Relaxed structures from a DFT study of randomly placed Si vacancies in MoSi2 (I4/mmm); 12.2 per 100 lattice sites, or 18% of the Si sites

They can include metastable forms, forms that only their symmetry keeps from distorting, and reference structures, such as a clean host or a free molecule. Many lattices were held, and may come from another functional. Learned potentials proposed many of the starting structures, and made any amorphous part.

A periodic cell (63 Mo and 103 Si atoms), relaxed in PBEsol with the lattice free:
166
Lattice="-10.9118 4.6873 3.8248 6.2937 9.3498 7.8475 1.4748 7.8781 -11.7965" pbc="T T T"
Si -0.121 9.459 -10.452
Si -1.644 10.991 -9.189
Si 1.562 10.864 -9.133
Mo 0.204 6.124 -7.962
Mo -3.092 9.415 -7.901
Mo -0.095 9.411 -7.897
Mo -6.385 12.588 -7.907
Mo 3.068 12.574 -7.865
Si -1.564 7.772 -6.732
Si -4.695 10.969 -6.693
Si 1.522 7.859 -6.624
Si 1.436 10.971 -6.613
Si -7.881 14.128 -6.59
Si -7.902 10.979 -6.541
Si 4.604 14.152 -6.53
Si -3.114 6.227 -5.385
Si -3.156 12.524 -5.354
Si -0.094 12.527 -5.362
Si 0.007 6.256 -5.326
Si -6.305 9.374 -5.321
Si -3.154 9.376 -5.266
Si -0.063 9.394 -5.309
Si 3.061 12.497 -5.268
Si -6.314 12.558 -5.302
Si 3.079 9.412 -5.236
Si 6.132 15.67 -5.184
Mo -1.572 4.651 -4.097
Mo -4.724 7.754 -4.043
Mo -1.566 7.775 -4.049
Mo -7.803 10.925 -3.969
Mo -4.736 10.976 -4.044
Mo -1.596 10.973 -3.969
Mo 1.476 10.966 -3.992
Mo -7.835 14.088 -3.983
Mo -4.692 14.083 -3.992
Mo -1.591 14.138 -4.022
Mo 1.534 14.106 -4.047
Mo -4.703 17.32 -3.964
Mo 1.508 7.81 -3.927
Mo 4.596 10.947 -3.934
Mo 4.363 14.264 -3.925
Mo 7.705 17.221 -3.912
Mo 1.579 17.304 -3.921
Si -6.276 15.677 -2.796
Si -3.122 6.233 -2.724
Si -0.085 6.186 -2.67
Si -9.334 9.278 -2.73
Si -6.212 9.358 -2.71
Si -0.078 9.375 -2.686
Si -6.266 12.514 -2.691
Si -3.159 12.521 -2.718
Si -0.007 12.591 -2.675
Si -3.179 15.692 -2.691
Si 0.033 15.671 -2.686
Si -0.012 18.823 -2.651
Si 3.042 9.445 -2.598
Si 5.926 15.771 -2.577
Si -3.175 18.828 -2.644
Si -1.695 7.916 -1.458
Si -4.669 4.702 -1.374
Si -7.804 7.744 -1.366
Si -4.588 7.887 -1.429
Si -7.816 10.926 -1.389
Si -4.597 10.883 -1.413
Si -1.64 10.908 -1.412
Si 1.487 11.028 -1.371
Si 4.958 13.856 -1.445
Si -4.738 14.117 -1.391
Si -1.597 17.238 -1.367
Si 1.648 17.23 -1.368
Si 1.487 4.722 -1.253
Si 4.612 10.954 -1.314
Si -1.599 14.148 -1.343
Si -4.807 17.278 -1.266
Si -1.548 20.334 -1.328
Si 1.467 7.778 -1.212
Mo 3.238 15.545 -0.157
Mo -3.006 3.182 -0.086
Mo -0.487 5.974 -0.101
Mo -3.077 6.255 -0.051
Mo -9.381 9.379 -0.129
Mo -0.041 9.396 -0.079
Mo -6.266 12.515 -0.061
Mo -3.152 12.556 -0.084
Mo -0.04 12.592 -0.131
Mo 3.128 12.577 -0.118
Mo -3.183 15.708 -0.11
Mo 0 15.657 -0.108
Mo -0.019 18.744 -0.059
Mo -6.202 6.271 -0.039
Mo -6.266 9.368 -0.05
Mo -3.133 9.397 0.029
Mo 3.058 9.465 -0.016
Mo -3.222 18.845 -0.023
Mo 3.057 6.269 0.053
Mo -0.034 3.265 0.176
Si 1.575 14.11 1.125
Si -7.827 4.73 1.21
Si -7.865 10.954 1.244
Si -4.7 10.98 1.244
Si 1.444 11.042 1.238
Si -1.513 11.061 1.241
Si 4.771 14.008 1.203
Si -4.681 14.171 1.225
Si -1.58 17.176 1.201
Si 1.628 17.171 1.188
Si -4.637 4.664 1.253
Si -7.882 7.795 1.256
Si -4.696 7.807 1.262
Si -1.518 7.863 1.274
Si 0.103 6.276 2.434
Si 3.15 12.371 2.466
Si -3.028 15.603 2.458
Si 0.05 15.577 2.482
Si -6.272 6.217 2.587
Si -9.469 6.294 2.573
Si -3.098 6.274 2.553
Si -6.27 9.414 2.588
Si -3.1 9.433 2.57
Si 0.046 9.44 2.593
Si 6.299 12.388 2.618
Si -6.301 12.519 2.578
Si -3.163 12.525 2.558
Si 3.182 6.303 2.66
Mo -1.492 14.014 3.693
Mo -4.669 4.707 3.846
Mo -1.436 4.722 3.764
Mo -7.863 7.84 3.823
Mo -1.533 7.815 3.841
Mo 1.628 14.022 3.817
Mo -4.703 14.144 3.813
Mo -4.668 7.843 3.873
Mo 1.618 7.834 3.904
Mo 4.758 10.824 3.871
Mo 1.627 10.903 3.855
Mo -4.694 10.988 3.888
Mo -1.544 11.025 3.854
Mo -4.624 17 3.931
Mo -1.529 17.109 3.851
Mo 4.705 7.872 4.004
Si -3.08 6.205 5.138
Si 0.041 12.489 5.108
Si 3.231 12.464 5.124
Si -6.291 6.3 5.206
Si 0.047 6.296 5.153
Si -6.324 9.36 5.218
Si -3.041 9.428 5.163
Si 3.12 9.427 5.188
Si -6.286 12.634 5.2
Si -0.03 15.492 5.166
Si -3.069 12.69 5.261
Si -2.895 15.342 5.258
Si -4.695 7.834 6.486
Si -1.461 7.857 6.468
Si 1.507 7.925 6.45
Si -4.654 11.029 6.476
Si -1.489 10.955 6.47
Si 1.624 11.039 6.465
Si 4.853 11.022 6.482
Mo 3.132 9.479 7.748
Mo 0.047 12.52 7.727
Mo -3.067 9.385 7.797
Mo -3.148 15.61 7.806
Mo -3.051 12.453 7.856
Si 1.586 11.085 9.141
Si -4.596 14.051 9.105

A periodic cell (63 Mo and 103 Si atoms), relaxed in PBEsol with the lattice free:
166
Lattice="-10.9097 4.5854 4.0479 6.2467 9.2458 8.0424 -1.5163 7.5505 -11.9148" pbc="T T T"
Si -3.165 9.053 -10.555
Si -7.834 10.554 -9.259
Si -1.533 7.595 -9.233
Mo -0.015 9.174 -7.97
Mo -6.296 9.101 -7.863
Mo -3.119 9.152 -7.885
Mo 0.032 12.133 -7.889
Mo -9.753 11.683 -7.844
Mo -12.371 12.092 -7.828
Si -1.476 4.576 -6.565
Si -4.789 10.749 -6.59
Si 1.616 13.658 -6.56
Si -1.524 7.718 -6.523
Si -1.593 10.688 -6.518
Si -7.728 10.797 -6.496
Si 1.424 10.571 -6.418
Si -7.291 13.793 -6.325
Si -3.096 6.135 -5.269
Si -3.263 12.41 -5.303
Si 0.094 6.142 -5.243
Si -6.223 9.217 -5.223
Si -3.126 9.213 -5.232
Si 0.001 12.287 -5.219
Si -9.207 12.384 -5.192
Si -9.294 9.195 -5.084
Mo -5.049 13.984 -4.212
Mo -1.584 14.022 -4.133
Mo 1.638 13.819 -4.007
Mo -1.528 4.546 -3.943
Mo -7.741 7.596 -3.898
Mo -1.569 7.654 -3.907
Mo -7.752 10.817 -3.87
Mo -4.72 10.805 -3.901
Mo 1.607 10.836 -3.855
Mo -1.626 10.906 -3.899
Mo -7.686 14.029 -3.862
Mo -4.578 16.457 -3.9
Mo 1.617 16.65 -3.885
Mo -4.663 7.657 -3.848
Mo -10.819 10.743 -3.76
Mo -7.656 16.539 -3.729
Mo -1.498 16.575 -3.702
Si 0.039 2.985 -2.654
Si 0.002 9.284 -2.685
Si -3.194 12.477 -2.672
Si -3.089 6.05 -2.606
Si 0.036 6.09 -2.613
Si -6.275 9.209 -2.567
Si -3.12 9.283 -2.614
Si -0.032 12.497 -2.571
Si -6.169 5.997 -2.547
Si -9.332 12.388 -2.488
Si -6.195 12.38 -2.543
Si 3.179 12.395 -2.545
Si 3.202 15.223 -2.47
Si -5.982 18.079 -2.475
Si -3.175 18.084 -2.412
Si 0.071 18.174 -2.44
Si -3.299 14.883 -2.321
Si 0.108 15.027 -2.285
Si -10.833 7.639 -1.259
Si -7.818 7.645 -1.254
Si -4.644 7.602 -1.304
Si 1.602 7.626 -1.299
Si -1.528 7.667 -1.313
Si -7.842 10.747 -1.282
Si -1.538 10.913 -1.305
Si 1.583 10.854 -1.256
Si -1.566 4.514 -1.24
Si -4.651 10.853 -1.22
Si -7.695 13.9 -1.141
Si -1.555 16.647 -1.095
Si -7.628 16.835 -1.119
Mo -3.178 2.962 -0.003
Mo 0.024 2.954 -0.019
Mo -9.322 6.005 0.044
Mo -6.287 6.115 0.039
Mo -3.117 6.082 -0.016
Mo 0.109 6.07 -0.025
Mo -6.245 9.184 -0.03
Mo 0.016 9.229 -0.004
Mo 3.171 9.157 -0.029
Mo -3.075 9.254 -0.031
Mo -3.071 12.532 0.028
Mo -9.281 12.287 0.142
Mo -6.209 12.262 0.093
Mo 0.043 12.329 0.12
Mo 3.203 12.291 0.125
Mo -9.303 9.146 0.16
Mo -3.222 15.241 0.233
Mo 3.12 15.388 0.166
Mo 0.565 15.735 0.228
Mo -3.124 18.39 0.235
Mo -5.803 18.563 0.151
Mo -6.109 15.393 0.254
Si -4.709 4.537 1.234
Si -4.66 7.726 1.217
Si 1.674 4.392 1.321
Si -1.543 7.577 1.255
Si 1.691 7.635 1.328
Si -1.564 10.795 1.317
Si -7.805 4.514 1.428
Si -7.727 10.696 1.395
Si 1.649 10.655 1.4
Si -1.389 13.925 1.381
Si -4.717 13.657 1.521
Si -7.729 13.82 1.479
Si 1.639 13.753 1.457
Si -1.524 16.817 1.528
Si -4.599 16.875 1.598
Si -0.076 3.133 2.62
Si 0.042 6.036 2.57
Si -3.261 6.144 2.553
Si 0.05 9.168 2.644
Si -3.147 9.282 2.566
Si -3.189 3.052 2.67
Si -9.31 6.066 2.682
Si -9.177 9.019 2.707
Si 0.025 12.194 2.745
Si -6.13 12.062 2.781
Si -3.153 12.123 2.756
Si 3.166 12.161 2.794
Si -6.183 15.338 2.817
Si -3.086 15.288 2.839
Si 0.089 15.387 2.815
Si -6.145 18.478 2.896
Mo -4.912 7.819 3.688
Mo -4.837 4.685 3.83
Mo -1.599 7.603 3.792
Mo -7.591 7.393 3.937
Mo 1.638 7.624 3.854
Mo -1.637 4.676 4.028
Mo 1.606 13.768 4.024
Mo -7.676 10.567 4.076
Mo -1.527 10.612 4.075
Mo 1.535 10.624 4.119
Mo 4.742 10.685 4.1
Mo -4.635 13.72 4.135
Mo -1.507 13.739 4.086
Mo -4.665 10.508 4.242
Mo -4.656 16.828 4.156
Si -3.308 6.279 5.184
Si 0.031 6.218 5.258
Si 3.141 9.092 5.342
Si -9.236 6.195 5.424
Si -3.087 12.134 5.441
Si 3.1 12.249 5.437
Si -3.076 8.831 5.458
Si -0.016 8.82 5.524
Si 0.088 12.199 5.457
Si -6.285 12.253 5.498
Si -6.272 15.225 5.503
Si -3.07 15.319 5.455
Si -6.338 8.874 5.564
Si 4.779 7.666 6.663
Si -1.524 10.486 6.744
Si 4.678 10.679 6.709
Si -4.618 10.517 6.762
Si -7.698 10.572 6.765
Si 1.53 10.609 6.774
Si -4.671 13.721 6.781
Si -1.473 13.714 6.758
Mo -3.066 12.146 8.01
Mo -6.107 12.098 8.117
Mo -0.091 12.096 8.12
Si -4.589 13.693 9.436
